Relaxed structures: I4/mmm In(101) on P63/mmc Re(10-11)

6 cells of In(101) on 4 of Re(10-11), with [1-3-1] along [1-210]; the film is strained by +1.2% and −4.1% in the plane and +2.7% along its normal. The learned potential PET-MAD placed the film on the substrate, for up to three pairs of terminations. DFT then relaxed up to 6 Å on each side of the interface, with the rest of the substrate held and the rest of the film rigid, and the same atoms of each slab alone.

The interface (In30Re48), relaxed in r2SCAN+rVV10:
78
Lattice="-5.502 0 0 0 -10.0913 0 0 0 38.4" pbc="T T F"
Re -4.125 -10.077 7.258
Re -1.374 -10.077 7.258
Re -5.501 -5.032 7.258
Re -2.75 -5.032 7.258
Re -4.12 -7.367 7.537
Re -1.369 -7.367 7.537
Re -5.496 -2.321 7.537
Re -2.745 -2.321 7.537
Re -5.501 -8.933 9.242
Re -2.75 -8.933 9.242
Re -4.126 -3.888 9.242
Re -1.375 -3.888 9.242
Re -5.501 -6.214 9.551
Re -2.75 -6.214 9.551
Re -4.126 -1.169 9.551
Re -1.375 -1.169 9.551
Re -4.126 -7.825 11.359
Re -1.375 -7.825 11.359
Re -5.501 -2.78 11.359
Re -2.75 -2.78 11.359
Re -4.127 -5.113 11.712
Re -1.376 -5.113 11.712
Re -2.752 -0.067 11.712
Re -0.001 -0.067 11.712
Re -5.488 -6.697 13.475
Re -2.736 -6.673 13.466
Re -1.39 -1.651 13.469
Re -4.141 -1.625 13.456
Re -4.112 -9.027 13.795
Re -1.361 -9.009 13.784
Re -2.766 -3.992 13.807
Re -0.016 -3.966 13.795
Re -4.115 -5.558 15.634
Re -1.331 -5.53 15.589
Re -2.771 -0.513 15.604
Re -0.048 -0.499 15.587
Re -5.451 -7.918 15.897
Re -2.72 -7.852 15.854
Re -1.427 -2.861 15.924
Re -4.155 -2.81 15.863
Re -4.13 -9.581 17.588
Re -2.734 -4.546 17.605
Re -1.503 -9.25 17.709
Re -5.375 -4.175 17.752
Re -1.006 -6.649 17.932
Re -3.849 -6.855 18.024
Re -3.004 -1.799 18.008
Re -0.319 -1.568 17.958
In -5.211 -8.617 19.992
In -1.707 -3.421 20.005
In -2.232 -0.187 20.235
In -4.975 -5.471 20.271
In -2.324 -6.965 20.404
In -4.514 -2.314 20.355
In -4.883 -8.861 22.935
In -2.163 -3.862 22.941
In -4.888 -5.459 23.207
In -4.935 -2.057 23.248
In -2.147 -0.421 23.159
In -2.138 -7.194 23.302
In -1.238 -8.771 25.939
In -3.989 -7.089 25.939
In -1.238 -5.407 25.939
In -3.989 -3.726 25.939
In -1.238 -2.044 25.939
In -3.989 -0.362 25.939
In -3.079 -8.762 28.638
In -0.328 -7.08 28.638
In -3.079 -5.398 28.638
In -0.328 -3.716 28.638
In -3.079 -2.034 28.638
In -0.328 -0.352 28.638
In -4.947 -8.744 31.38
In -2.196 -7.062 31.38
In -4.947 -5.38 31.38
In -2.196 -3.698 31.38
In -4.947 -2.016 31.38
In -2.196 -0.335 31.38

The strained slab of I4/mmm In(101) alone (In30), relaxed in r2SCAN+rVV10:
30
Lattice="-5.502 0 0 0 -10.0913 0 0 0 24" pbc="T T F"
In -3.151 -8.887 6.53
In -0.4 -7.205 6.53
In -3.151 -5.523 6.53
In -0.4 -3.841 6.53
In -3.151 -2.159 6.53
In -0.4 -0.477 6.53
In -4.949 -8.88 9.282
In -2.198 -7.198 9.282
In -4.949 -5.516 9.282
In -2.198 -3.835 9.282
In -4.949 -2.153 9.282
In -2.198 -0.471 9.282
In -1.342 -8.861 11.992
In -4.093 -7.179 11.992
In -1.342 -5.497 11.992
In -4.093 -3.815 11.992
In -1.342 -2.133 11.992
In -4.093 -0.451 11.992
In -3.184 -8.851 14.691
In -0.433 -7.17 14.691
In -3.184 -5.488 14.691
In -0.433 -3.806 14.691
In -3.184 -2.124 14.691
In -0.433 -0.442 14.691
In -5.052 -8.833 17.433
In -2.301 -7.152 17.433
In -5.052 -5.47 17.433
In -2.301 -3.788 17.433
In -5.052 -2.106 17.433
In -2.301 -0.424 17.433
